Relaxed structures from a DFT study of S on Mo's site in free-standing monolayer MoSSe (Janus 2H)

They can include metastable forms and reference structures, such as a clean host or a free molecule. Learned potentials proposed many of the starting structures, and made any amorphous part.

A slab (Mo35S37Se36, charge +2, net moment 2 μB), relaxed in r2SCAN+rVV10:
108
Lattice="19.4219 0 0 -9.7109 16.8198 0 0 0 19" pbc="T T F"
Se 6.481 1.878 7.847
Se 9.715 1.88 7.829
Se 12.951 1.887 7.84
Se 4.867 4.673 7.848
Se 8.105 4.679 7.833
Se 11.339 4.682 7.843
Se 3.239 7.467 7.834
Se 6.486 7.473 7.829
Se 9.724 7.478 7.843
Se -1.627 10.273 7.841
Se 1.608 10.268 7.822
Se 4.849 10.259 7.815
Se 8.11 10.271 7.84
Se 6.438 13.04 7.79
Se -0.014 13.077 7.821
Se 3.213 13.068 7.807
Se 7.94 15.796 7.805
Se -1.624 15.89 7.834
Se 1.599 15.889 7.815
Se 4.802 15.874 7.79
Se 3.239 1.869 7.897
Se 16.199 1.881 7.894
Se -1.622 4.706 7.882
Se 1.625 4.667 7.876
Se 14.57 4.677 7.868
Se -3.243 7.477 7.86
Se -0.001 7.473 7.853
Se 12.951 7.476 7.855
Se -4.857 10.272 7.86
Se 11.336 10.278 7.867
Se -6.446 13.062 7.88
Se -3.239 13.082 7.853
Se 9.729 13.086 7.893
Se -4.855 15.893 7.875
Se -0.058 1.914 7.979
Se -8.081 15.811 7.978
Mo 6.492 0.009 9.546
Mo 9.709 0.006 9.518
Mo 12.923 0.001 9.513
Mo 8.106 2.812 9.529
Mo 11.329 2.807 9.53
Mo 3.254 5.617 9.546
Mo 6.489 5.613 9.529
Mo 9.716 5.609 9.533
Mo 12.948 5.611 9.55
Mo -1.618 8.414 9.545
Mo 1.625 8.413 9.529
Mo 4.86 8.404 9.519
Mo 8.096 8.406 9.53
Mo 11.334 8.406 9.55
Mo -3.233 11.21 9.545
Mo -0.001 11.212 9.521
Mo 3.23 11.203 9.506
Mo 6.462 11.191 9.512
Mo -1.612 14.02 9.529
Mo 1.607 14.015 9.506
Mo 4.832 14.002 9.496
Mo 8.01 13.951 9.528
Mo 6.377 16.779 9.529
Mo 3.307 0.006 9.619
Mo 4.886 2.82 9.56
Mo 14.559 2.803 9.559
Mo -1.644 2.892 9.624
Mo 1.66 2.858 9.619
Mo -3.244 5.624 9.569
Mo 0.013 5.622 9.566
Mo -4.857 8.409 9.554
Mo -6.462 11.198 9.568
Mo 9.707 11.205 9.558
Mo -8.028 13.947 9.623
Mo -4.835 14.02 9.566
S 0.726 0.414 9.8
S 8.094 15.886 10.837
S 1.622 10.285 11.044
S 4.844 10.27 11.038
S 6.413 13.046 11.047
S 0.007 13.081 11.044
S 3.219 13.071 11.025
S 4.793 15.849 11.047
S 1.606 15.879 11.038
S 16.17 1.843 11.081
S 3.312 1.911 11.139
S 6.511 1.883 11.07
S 9.717 1.87 11.051
S 12.928 1.859 11.059
S 1.656 4.731 11.107
S 4.886 4.696 11.07
S 8.104 4.678 11.056
S 11.325 4.671 11.062
S 14.552 4.675 11.084
S -1.623 4.75 11.119
S -3.238 7.495 11.082
S 0.012 7.503 11.072
S 3.25 7.492 11.056
S 6.478 7.479 11.051
S 9.708 7.471 11.062
S 12.946 7.474 11.078
S -4.839 10.267 11.082
S -1.607 10.285 11.063
S 8.074 10.265 11.059
S 11.325 10.264 11.083
S -6.408 13.038 11.119
S -3.207 13.079 11.071
S 9.682 13.08 11.081
S -4.784 15.887 11.107
S -1.597 15.888 11.056
S -0.013 2.025 11.21
S -7.961 15.794 11.21

A slab (Mo35S37Se36, charge +2), relaxed in r2SCAN+rVV10:
108
Lattice="19.4219 0 0 -9.7109 16.8198 0 0 0 19" pbc="T T F"
Se 6.486 1.882 7.846
Se 9.723 1.884 7.822
Se 12.966 1.889 7.837
Se 8.107 4.683 7.829
Se 11.345 4.685 7.839
Se 3.237 7.459 7.839
Se 6.485 7.474 7.83
Se 9.723 7.483 7.836
Se 12.954 7.476 7.848
Se -1.625 10.265 7.837
Se 1.607 10.259 7.823
Se 4.845 10.252 7.82
Se 8.1 10.28 7.83
Se 11.332 10.287 7.85
Se 6.41 13.012 7.791
Se -3.23 13.08 7.842
Se -0.012 13.072 7.815
Se 3.207 13.06 7.8
Se 7.934 15.785 7.769
Se -1.616 15.891 7.824
Se 1.607 15.887 7.807
Se 4.829 15.874 7.805
Se 3.239 1.871 7.905
Se 16.215 1.855 7.928
Se 1.618 4.646 7.893
Se -1.622 4.7 7.895
Se 4.867 4.672 7.852
Se 14.578 4.667 7.877
Se -3.241 7.47 7.864
Se 0 7.462 7.859
Se -4.855 10.27 7.851
Se -6.427 13.065 7.856
Se 9.733 13.12 7.859
Se -4.841 15.902 7.873
Se -0.085 1.868 8.008
Se -8.04 15.83 7.982
Mo 6.507 0.01 9.542
Mo 9.715 0.005 9.509
Mo 12.92 0.004 9.508
Mo 8.113 2.816 9.524
Mo 11.336 2.808 9.525
Mo 6.494 5.614 9.529
Mo 9.72 5.614 9.527
Mo 12.95 5.615 9.548
Mo -1.619 8.412 9.547
Mo 1.624 8.407 9.534
Mo 4.859 8.399 9.524
Mo 8.097 8.416 9.525
Mo 11.336 8.415 9.538
Mo 14.563 8.411 9.55
Mo -3.231 11.209 9.536
Mo -0.003 11.208 9.518
Mo 3.225 11.2 9.507
Mo 6.463 11.187 9.518
Mo 9.702 11.225 9.53
Mo -1.608 14.02 9.52
Mo 1.606 14.009 9.501
Mo 4.819 13.988 9.491
Mo 7.979 14.002 9.467
Mo 3.326 0.015 9.626
Mo 1.659 2.831 9.638
Mo 4.892 2.818 9.564
Mo 14.562 2.798 9.573
Mo -1.631 2.896 9.644
Mo -3.242 5.622 9.579
Mo 0.011 5.616 9.579
Mo 3.253 5.609 9.552
Mo -6.466 11.209 9.551
Mo -8 13.952 9.598
Mo -4.825 14.021 9.554
Mo 6.373 16.762 9.584
S 0.725 0.376 9.836
S 7.997 15.874 10.945
S 9.723 1.87 11.043
S 1.617 10.282 11.045
S 4.841 10.268 11.039
S 0.006 13.08 11.039
S 3.212 13.066 11.028
S 6.425 13.06 11.032
S 9.682 13.125 11.025
S 4.754 15.836 11.046
S 1.604 15.875 11.031
S 16.176 1.843 11.103
S 6.524 1.883 11.068
S 12.925 1.858 11.062
S 1.656 4.718 11.115
S 4.893 4.696 11.071
S 8.112 4.681 11.053
S 11.326 4.674 11.057
S 14.548 4.677 11.091
S -1.622 4.757 11.139
S -3.243 7.5 11.084
S 0.011 7.502 11.078
S 3.249 7.486 11.062
S 6.486 7.481 11.052
S 9.713 7.48 11.053
S 12.942 7.482 11.073
S -4.846 10.275 11.07
S -1.61 10.285 11.061
S 8.091 10.28 11.053
S 11.314 10.281 11.063
S -6.398 13.043 11.105
S -3.201 13.077 11.062
S -4.764 15.882 11.103
S -1.585 15.886 11.05
S 3.325 1.912 11.154
S -0.017 2.021 11.231
S -7.933 15.782 11.22

A slab (Mo35S37Se36), relaxed in r2SCAN+rVV10:
108
Lattice="19.4219 0 0 -9.7109 16.8198 0 0 0 19" pbc="T T F"
Se 4.847 10.267 7.85
Se 3.216 13.07 7.842
Se 7.973 15.815 7.8
Se 3.23 1.865 7.932
Se 6.475 1.875 7.883
Se 9.716 1.875 7.864
Se 12.957 1.873 7.869
Se 16.208 1.857 7.914
Se -1.621 4.708 7.896
Se 1.625 4.685 7.895
Se 4.861 4.67 7.883
Se 8.099 4.675 7.868
Se 11.336 4.675 7.867
Se 14.572 4.668 7.882
Se -3.241 7.483 7.867
Se 0.001 7.482 7.869
Se 3.24 7.474 7.865
Se 6.482 7.476 7.864
Se 9.717 7.478 7.867
Se 12.948 7.474 7.871
Se -4.851 10.271 7.867
Se -1.622 10.277 7.859
Se 1.611 10.274 7.851
Se 8.1 10.283 7.869
Se 11.329 10.284 7.882
Se -6.445 13.061 7.896
Se -3.231 13.08 7.869
Se -0.008 13.078 7.851
Se 6.444 13.054 7.852
Se 9.712 13.105 7.913
Se -4.842 15.885 7.894
Se -1.619 15.888 7.865
Se 1.605 15.883 7.85
Se 4.817 15.873 7.852
Se -0.045 1.925 7.991
Se -8.069 15.817 7.99
Mo -0.003 11.212 9.545
Mo 3.225 11.206 9.541
Mo 1.606 14.009 9.541
Mo 4.818 13.994 9.535
Mo 6.494 0.001 9.574
Mo 9.71 -0.001 9.551
Mo 4.877 2.815 9.591
Mo 8.103 2.808 9.561
Mo 11.334 2.806 9.557
Mo 14.568 2.798 9.575
Mo -1.65 2.887 9.634
Mo 1.629 2.886 9.637
Mo -3.245 5.638 9.574
Mo 0.01 5.64 9.581
Mo 3.248 5.624 9.574
Mo 6.484 5.613 9.561
Mo 9.717 5.609 9.558
Mo 12.95 5.608 9.563
Mo -4.852 8.411 9.561
Mo -1.62 8.418 9.557
Mo 1.62 8.419 9.554
Mo 4.855 8.409 9.551
Mo 8.097 8.411 9.556
Mo 11.332 8.409 9.563
Mo -6.451 11.19 9.573
Mo -3.231 11.208 9.557
Mo 6.452 11.187 9.551
Mo 9.707 11.215 9.575
Mo -8.038 13.945 9.633
Mo -4.823 14.009 9.581
Mo -1.61 14.013 9.554
Mo 8.027 14.003 9.555
Mo -6.398 16.786 9.636
Mo 3.204 16.813 9.551
Mo 6.431 16.766 9.556
S 0.746 0.429 9.735
S 8.044 15.855 10.97
S 16.177 1.84 11.096
S 3.283 1.895 11.148
S 6.502 1.876 11.098
S 9.721 1.868 11.078
S 12.939 1.861 11.082
S 1.64 4.748 11.129
S 4.876 4.693 11.097
S 8.104 4.678 11.083
S 11.331 4.673 11.082
S 14.563 4.677 11.091
S -1.633 4.759 11.121
S -3.24 7.499 11.091
S 0.004 7.51 11.091
S 3.243 7.497 11.084
S 6.478 7.484 11.078
S 9.713 7.476 11.082
S 12.949 7.475 11.085
S -4.837 10.264 11.091
S -1.612 10.283 11.079
S 1.614 10.285 11.072
S 4.837 10.272 11.074
S 8.081 10.274 11.082
S 11.332 10.271 11.09
S -6.407 13.025 11.121
S 6.422 13.046 11.069
S -3.206 13.068 11.09
S 0.003 13.075 11.072
S 3.213 13.068 11.068
S 9.682 13.086 11.096
S -4.781 15.866 11.129
S -1.597 15.879 11.084
S 1.603 15.872 11.074
S 4.799 15.857 11.07
S -0.039 2.049 11.2
S -7.958 15.759 11.198

A slab (Mo35S37Se36, net moment 2 μB), relaxed in r2SCAN+rVV10:
108
Lattice="19.4219 0 0 -9.7109 16.8198 0 0 0 19" pbc="T T F"
Se 9.722 1.876 7.846
Se 8.107 4.68 7.847
Se 3.24 7.474 7.845
Se 6.486 7.481 7.847
Se -1.625 10.275 7.846
Se 1.609 10.272 7.837
Se 4.847 10.268 7.838
Se -0.01 13.077 7.837
Se 3.213 13.068 7.832
Se 6.44 13.057 7.847
Se 7.975 15.815 7.823
Se -1.617 15.888 7.845
Se 1.606 15.883 7.838
Se 4.82 15.869 7.848
Se 16.217 1.839 7.908
Se -0.028 1.926 7.904
Se 3.239 1.869 7.886
Se 6.484 1.876 7.857
Se 12.964 1.871 7.856
Se -1.614 4.7 7.864
Se 1.627 4.679 7.875
Se 4.867 4.676 7.857
Se 11.344 4.677 7.853
Se 14.58 4.663 7.869
Se -3.24 7.477 7.859
Se 0.001 7.48 7.853
Se 9.723 7.485 7.853
Se 12.953 7.478 7.859
Se -4.856 10.275 7.859
Se 8.102 10.29 7.856
Se 11.329 10.294 7.87
Se -6.446 13.071 7.863
Se -3.232 13.08 7.853
Se 9.702 13.124 7.907
Se -8.056 15.833 7.905
Se -4.843 15.889 7.874
Mo 9.709 0.001 9.534
Mo 8.107 2.812 9.539
Mo 11.338 2.806 9.541
Mo 6.489 5.614 9.54
Mo 9.722 5.612 9.541
Mo -1.618 8.415 9.544
Mo 1.621 8.414 9.537
Mo 4.855 8.406 9.535
Mo 8.099 8.415 9.542
Mo -3.232 11.21 9.545
Mo -0.006 11.209 9.532
Mo 3.221 11.202 9.528
Mo 6.453 11.188 9.541
Mo -1.613 14.016 9.537
Mo 1.602 14.008 9.528
Mo 4.811 13.99 9.531
Mo 3.206 16.813 9.54
Mo 6.495 0.006 9.551
Mo 4.879 2.816 9.558
Mo 14.572 2.797 9.563
Mo -1.628 2.897 9.602
Mo 1.644 2.854 9.594
Mo -3.233 5.623 9.562
Mo 0.01 5.63 9.559
Mo 3.253 5.62 9.551
Mo 12.957 5.609 9.55
Mo -4.852 8.412 9.551
Mo 11.337 8.415 9.55
Mo -6.457 11.208 9.562
Mo 9.708 11.22 9.562
Mo -8.014 13.959 9.602
Mo -4.83 14.013 9.56
Mo 8.005 14 9.566
Mo -6.414 16.815 9.594
Mo 6.417 16.753 9.569
S 0.687 0.392 9.722
S 16.195 1.837 11.074
S 3.289 1.898 11.116
S 6.503 1.88 11.072
S 9.721 1.871 11.06
S 12.943 1.863 11.071
S -1.615 4.743 11.116
S 1.643 4.721 11.092
S 4.88 4.69 11.072
S 8.107 4.68 11.063
S 11.335 4.674 11.066
S 14.568 4.673 11.079
S -3.236 7.491 11.077
S 0.007 7.5 11.073
S 3.243 7.489 11.065
S 6.481 7.482 11.06
S 9.716 7.479 11.066
S 12.952 7.477 11.074
S -4.841 10.271 11.077
S -1.614 10.281 11.066
S 1.611 10.279 11.058
S 4.835 10.266 11.059
S 8.086 10.277 11.071
S 11.331 10.28 11.079
S -6.41 13.048 11.117
S 6.408 13.038 11.069
S -3.211 13.075 11.073
S -0.003 13.075 11.058
S 3.203 13.062 11.058
S 9.688 13.106 11.073
S 4.784 15.85 11.069
S 7.967 15.813 11.08
S -4.799 15.881 11.093
S -1.602 15.883 11.065
S 1.599 15.874 11.059
S -0.012 1.999 11.177
S -7.986 15.809 11.176

A slab (Mo35S37Se36, charge +1, net moment 1 μB), relaxed in r2SCAN+rVV10:
108
Lattice="19.4219 0 0 -9.7109 16.8198 0 0 0 19" pbc="T T F"
Se 1.608 10.268 7.846
Se 4.846 10.262 7.844
Se 6.431 13.04 7.837
Se -0.012 13.076 7.844
Se 3.209 13.064 7.831
Se 7.943 15.792 7.782
Se 1.603 15.885 7.842
Se 4.811 15.87 7.84
Se 3.239 1.871 7.922
Se 6.482 1.879 7.874
Se 9.721 1.878 7.854
Se 12.963 1.877 7.862
Se 16.221 1.853 7.925
Se -1.618 4.709 7.896
Se 1.627 4.67 7.901
Se 4.867 4.673 7.876
Se 8.105 4.679 7.857
Se 11.341 4.678 7.861
Se 14.576 4.665 7.883
Se -3.241 7.478 7.871
Se 0.002 7.475 7.871
Se 3.24 7.469 7.86
Se 6.485 7.477 7.856
Se 9.722 7.481 7.86
Se 12.951 7.476 7.866
Se -4.855 10.273 7.868
Se -1.625 10.273 7.857
Se 8.102 10.284 7.86
Se 11.33 10.287 7.877
Se -6.441 13.066 7.886
Se -3.234 13.083 7.867
Se 9.718 13.114 7.909
Se -4.847 15.895 7.895
Se -1.62 15.89 7.856
Se -0.052 1.913 8.002
Se -8.071 15.825 7.997
Mo 9.71 0.003 9.542
Mo 12.916 -0.002 9.543
Mo 11.338 2.807 9.55
Mo 4.857 8.405 9.546
Mo 8.1 8.413 9.55
Mo -0.005 11.21 9.541
Mo 3.223 11.203 9.534
Mo 6.456 11.185 9.545
Mo -1.612 14.018 9.548
Mo 1.604 14.009 9.532
Mo 4.813 13.99 9.524
Mo 8.001 13.997 9.542
Mo 3.313 0 9.638
Mo 6.497 0.007 9.568
Mo 4.885 2.819 9.585
Mo 8.109 2.813 9.552
Mo 14.569 2.795 9.577
Mo -1.633 2.904 9.644
Mo 1.654 2.862 9.643
Mo -3.242 5.629 9.58
Mo 0.012 5.63 9.585
Mo 3.254 5.62 9.571
Mo 6.491 5.615 9.554
Mo 9.721 5.612 9.55
Mo 12.952 5.61 9.561
Mo -4.856 8.411 9.562
Mo -1.619 8.416 9.559
Mo 1.623 8.414 9.552
Mo 11.335 8.412 9.559
Mo -6.459 11.2 9.573
Mo -3.233 11.21 9.556
Mo 9.705 11.217 9.569
Mo -8.016 13.949 9.632
Mo -4.829 14.016 9.579
Mo 6.409 16.749 9.565
S 0.717 0.401 9.775
S 8.021 15.851 10.979
S 16.188 1.838 11.094
S 6.513 1.881 11.092
S 9.724 1.871 11.071
S 12.938 1.862 11.082
S 1.651 4.735 11.128
S 4.887 4.697 11.093
S 8.11 4.681 11.076
S 11.332 4.674 11.077
S 14.558 4.674 11.095
S -1.626 4.764 11.137
S -3.242 7.498 11.093
S 0.008 7.507 11.091
S 3.247 7.493 11.081
S 6.483 7.484 11.073
S 9.715 7.477 11.076
S 12.948 7.476 11.086
S -4.841 10.268 11.089
S -1.613 10.283 11.078
S 1.614 10.283 11.068
S 4.837 10.269 11.067
S 8.084 10.274 11.08
S 11.326 10.273 11.089
S -6.402 13.033 11.13
S 6.414 13.044 11.064
S -3.207 13.074 11.086
S 0.002 13.077 11.066
S 3.209 13.065 11.06
S 9.684 13.101 11.081
S 4.782 15.848 11.067
S -4.781 15.879 11.124
S -1.595 15.884 11.078
S 1.601 15.874 11.064
S 3.305 1.906 11.16
S -0.025 2.04 11.218
S -7.958 15.779 11.209

A slab (Mo35S37Se36, charge +1, net moment 1 μB), relaxed in r2SCAN+rVV10:
108
Lattice="19.4219 0 0 -9.7109 16.8198 0 0 0 19" pbc="T T F"
Se 3.241 7.472 7.849
Se 6.488 7.477 7.848
Se 1.607 10.272 7.838
Se 4.849 10.266 7.832
Se -0.016 13.079 7.843
Se 3.207 13.067 7.824
Se 6.449 13.061 7.831
Se 7.937 15.81 7.773
Se 1.595 15.886 7.841
Se 4.786 15.869 7.824
Se 3.238 1.865 7.923
Se 6.477 1.876 7.875
Se 9.715 1.876 7.853
Se 12.952 1.873 7.855
Se 16.211 1.867 7.887
Se -1.614 4.707 7.879
Se 1.632 4.676 7.888
Se 4.868 4.672 7.87
Se 8.104 4.677 7.854
Se 11.339 4.677 7.857
Se 14.573 4.671 7.87
Se -3.242 7.479 7.865
Se 0.001 7.479 7.862
Se 9.724 7.48 7.858
Se 12.95 7.477 7.865
Se -4.856 10.273 7.873
Se -1.628 10.276 7.855
Se 8.112 10.285 7.857
Se 11.33 10.289 7.887
Se -6.444 13.06 7.905
Se -3.24 13.084 7.873
Se 9.717 13.116 7.935
Se -4.863 15.89 7.904
Se -1.628 15.89 7.86
Se -0.033 1.918 7.996
Se -8.101 15.808 8.01
Mo 9.705 0.003 9.544
Mo 11.334 2.806 9.546
Mo 6.49 5.615 9.548
Mo 9.719 5.61 9.548
Mo 1.624 8.416 9.542
Mo 4.859 8.409 9.534
Mo 8.1 8.413 9.545
Mo -0.004 11.211 9.537
Mo 3.225 11.205 9.524
Mo 6.459 11.186 9.533
Mo 1.603 14.01 9.529
Mo 4.814 13.996 9.515
Mo 3.204 16.816 9.539
Mo 6.415 16.755 9.508
Mo 6.488 0.006 9.571
Mo 4.882 2.822 9.584
Mo 8.106 2.812 9.552
Mo 14.566 2.795 9.557
Mo -1.645 2.899 9.622
Mo 1.658 2.876 9.635
Mo -3.239 5.624 9.567
Mo 0.014 5.629 9.573
Mo 3.255 5.624 9.563
Mo 12.952 5.608 9.556
Mo -4.854 8.407 9.562
Mo -1.619 8.415 9.553
Mo 11.334 8.408 9.562
Mo -6.455 11.192 9.585
Mo -3.232 11.208 9.56
Mo 9.705 11.214 9.582
Mo -4.832 14.013 9.59
Mo -1.614 14.017 9.551
Mo 8.003 13.983 9.578
Mo -6.415 16.818 9.647
Mo -8.015 13.952 9.654
S 0.705 0.434 9.788
S 8.057 15.839 10.94
S 16.185 1.83 11.064
S 6.508 1.883 11.091
S 9.721 1.872 11.071
S 12.941 1.863 11.072
S 1.651 4.746 11.12
S 4.885 4.701 11.088
S 8.107 4.682 11.073
S 11.332 4.672 11.073
S 14.562 4.668 11.082
S -1.624 4.753 11.122
S -3.237 7.489 11.086
S 0.01 7.505 11.081
S 3.249 7.498 11.071
S 6.48 7.485 11.065
S 9.711 7.473 11.075
S 12.95 7.47 11.085
S -4.835 10.258 11.095
S -1.609 10.28 11.076
S 1.618 10.283 11.06
S 4.839 10.271 11.055
S 8.075 10.269 11.078
S 11.327 10.265 11.098
S -6.398 13.024 11.143
S 6.398 13.031 11.06
S -3.205 13.072 11.093
S 0.004 13.076 11.065
S 3.212 13.067 11.052
S 9.685 13.09 11.106
S -4.789 15.882 11.131
S -1.601 15.884 11.08
S 1.602 15.874 11.063
S 4.809 15.856 11.052
S 3.301 1.91 11.159
S -0.022 2.041 11.208
S -7.958 15.772 11.227

A slab (Mo35S37Se36, charge +1, net moment 3 μB), relaxed in r2SCAN+rVV10:
108
Lattice="19.4219 0 0 -9.7109 16.8198 0 0 0 19" pbc="T T F"
Se 6.48 1.874 7.835
Se 9.717 1.877 7.822
Se 12.954 1.88 7.836
Se 4.863 4.673 7.836
Se 8.105 4.679 7.825
Se 11.341 4.68 7.837
Se -0.002 7.474 7.844
Se 3.237 7.47 7.827
Se 6.485 7.476 7.823
Se 9.724 7.481 7.837
Se 12.953 7.478 7.85
Se -1.627 10.273 7.837
Se 1.609 10.27 7.818
Se 4.851 10.265 7.814
Se 8.106 10.278 7.837
Se -3.239 13.079 7.844
Se -0.012 13.076 7.818
Se 3.218 13.07 7.81
Se 6.446 13.058 7.804
Se -1.621 15.887 7.826
Se 1.606 15.887 7.813
Se 4.821 15.872 7.804
Se -0.039 1.927 7.9
Se 3.233 1.866 7.876
Se 16.197 1.868 7.887
Se -1.619 4.694 7.865
Se 1.623 4.671 7.865
Se 14.574 4.675 7.859
Se -3.241 7.474 7.855
Se -4.858 10.275 7.855
Se 11.336 10.283 7.859
Se -6.455 13.07 7.864
Se 9.716 13.093 7.888
Se -8.061 15.823 7.901
Se 8.026 15.847 7.895
Se -4.852 15.888 7.863
Mo 6.492 0.007 9.534
Mo 9.71 0.004 9.512
Mo 4.88 2.817 9.542
Mo 8.104 2.81 9.519
Mo 11.33 2.806 9.522
Mo 14.559 2.806 9.549
Mo 3.253 5.617 9.535
Mo 6.486 5.612 9.519
Mo 9.717 5.61 9.524
Mo 12.951 5.61 9.541
Mo -4.854 8.41 9.547
Mo -1.617 8.413 9.538
Mo 1.622 8.412 9.522
Mo 4.858 8.405 9.513
Mo 8.095 8.408 9.523
Mo 11.335 8.41 9.541
Mo -3.233 11.211 9.538
Mo -0.002 11.211 9.516
Mo 3.229 11.203 9.504
Mo 6.459 11.197 9.513
Mo 9.71 11.205 9.55
Mo -1.613 14.017 9.521
Mo 1.606 14.013 9.504
Mo 4.83 14.001 9.506
Mo 8.016 13.951 9.547
Mo 3.216 16.814 9.512
Mo 6.379 16.786 9.547
Mo 3.294 0.001 9.588
Mo 1.648 2.848 9.589
Mo -1.641 2.88 9.596
Mo -3.238 5.62 9.559
Mo 0.01 5.622 9.553
Mo -6.462 11.206 9.559
Mo -8.035 13.958 9.596
Mo -4.836 14.017 9.552
S 0.697 0.402 9.81
S 9.715 1.869 11.041
S 8.102 4.677 11.044
S 3.247 7.489 11.047
S 6.477 7.477 11.042
S 1.619 10.282 11.039
S 4.843 10.269 11.034
S 0.004 13.08 11.038
S 3.215 13.068 11.027
S 8.024 15.845 10.971
S -1.6 15.886 11.046
S 1.605 15.878 11.034
S 16.169 1.849 11.07
S 3.301 1.904 11.109
S 6.504 1.881 11.055
S 12.931 1.86 11.051
S -1.615 4.732 11.107
S 1.649 4.72 11.084
S 4.882 4.691 11.056
S 11.326 4.671 11.052
S 14.557 4.675 11.074
S -3.235 7.491 11.073
S 0.011 7.498 11.063
S 9.709 7.473 11.052
S 12.948 7.475 11.068
S -4.841 10.272 11.073
S -1.609 10.284 11.056
S 8.077 10.268 11.051
S 11.328 10.269 11.074
S 6.409 13.045 11.058
S -6.419 13.054 11.108
S -3.21 13.079 11.062
S 9.686 13.078 11.071
S 4.791 15.848 11.058
S -4.796 15.887 11.084
S -0.001 1.996 11.196
S -7.981 15.82 11.195

A slab (Mo35S37Se36, charge +1, net moment 1 μB), relaxed in r2SCAN+rVV10:
108
Lattice="19.4219 0 0 -9.7109 16.8198 0 0 0 19" pbc="T T F"
Se 16.217 1.845 7.824
Se 3.242 1.873 7.847
Se 6.473 1.872 7.791
Se 9.714 1.871 7.771
Se 12.961 1.865 7.781
Se -1.604 4.649 7.795
Se 1.622 4.635 7.808
Se 4.86 4.669 7.792
Se 8.096 4.673 7.772
Se 11.336 4.671 7.768
Se 14.579 4.663 7.78
Se -3.236 7.466 7.773
Se 0.003 7.46 7.778
Se 3.238 7.463 7.777
Se 6.479 7.476 7.772
Se 9.715 7.479 7.769
Se 12.95 7.475 7.769
Se -4.866 10.287 7.774
Se -1.625 10.277 7.765
Se 1.617 10.273 7.766
Se 4.859 10.277 7.774
Se 8.097 10.287 7.784
Se 11.328 10.29 7.783
Se -6.498 13.111 7.801
Se -3.255 13.094 7.78
Se -0.008 13.084 7.765
Se 3.235 13.08 7.775
Se 6.479 13.086 7.794
Se 9.705 13.109 7.831
Se -4.896 15.908 7.811
Se -1.632 15.892 7.777
Se 1.617 15.887 7.773
Se 4.856 15.881 7.79
Se 0.027 1.788 7.901
Se 8.084 15.875 7.876
Se -8.192 15.964 7.917
Mo 6.475 0.002 9.485
Mo 9.709 0.002 9.464
Mo -1.595 2.814 9.515
Mo 4.881 2.816 9.505
Mo 8.104 2.807 9.469
Mo 11.335 2.804 9.463
Mo 14.571 2.803 9.482
Mo -3.233 5.604 9.476
Mo 0.005 5.601 9.484
Mo 3.241 5.61 9.485
Mo 6.485 5.613 9.47
Mo 9.718 5.608 9.459
Mo 12.953 5.606 9.462
Mo -4.856 8.41 9.461
Mo -1.619 8.409 9.46
Mo 1.619 8.408 9.462
Mo 4.857 8.408 9.465
Mo 8.096 8.41 9.465
Mo 11.333 8.41 9.464
Mo -6.476 11.218 9.479
Mo -3.241 11.215 9.461
Mo -0.004 11.212 9.454
Mo 3.232 11.207 9.461
Mo 6.467 11.207 9.478
Mo 9.715 11.208 9.489
Mo -8.088 14.028 9.525
Mo -4.865 14.025 9.488
Mo -1.623 14.019 9.462
Mo 1.61 14.014 9.46
Mo 4.845 14.01 9.478
Mo 8.065 13.979 9.531
Mo 3.229 16.816 9.476
Mo 6.437 16.796 9.518
Mo 3.253 0.033 9.551
Mo 1.664 2.813 9.551
S 0.014 0.009 10.52
S 6.508 1.873 11.008
S 9.72 1.871 10.988
S 12.941 1.872 10.995
S 16.175 1.869 11.006
S -1.617 4.695 11.019
S 1.629 4.71 11.035
S 4.877 4.698 11.008
S 8.107 4.679 10.989
S 11.333 4.674 10.984
S 14.562 4.678 10.996
S -3.238 7.482 10.986
S -0.001 7.485 10.989
S 3.239 7.486 10.993
S 6.48 7.48 10.99
S 9.716 7.473 10.985
S 12.951 7.473 10.985
S -4.851 10.275 10.987
S -1.62 10.279 10.98
S 1.611 10.278 10.982
S 4.844 10.269 10.991
S 8.09 10.264 10.998
S 11.337 10.265 11
S -6.459 13.073 11.025
S -3.233 13.079 10.99
S -0.006 13.077 10.981
S 3.218 13.071 10.988
S 6.431 13.052 11.026
S 9.707 13.053 11.023
S -4.826 15.879 11.035
S -1.611 15.882 10.992
S 1.605 15.88 10.989
S 4.813 15.864 11.021
S 3.298 1.905 11.061
S 0.018 2 11.23
S -7.984 15.835 11.235
S 7.967 15.806 11.208
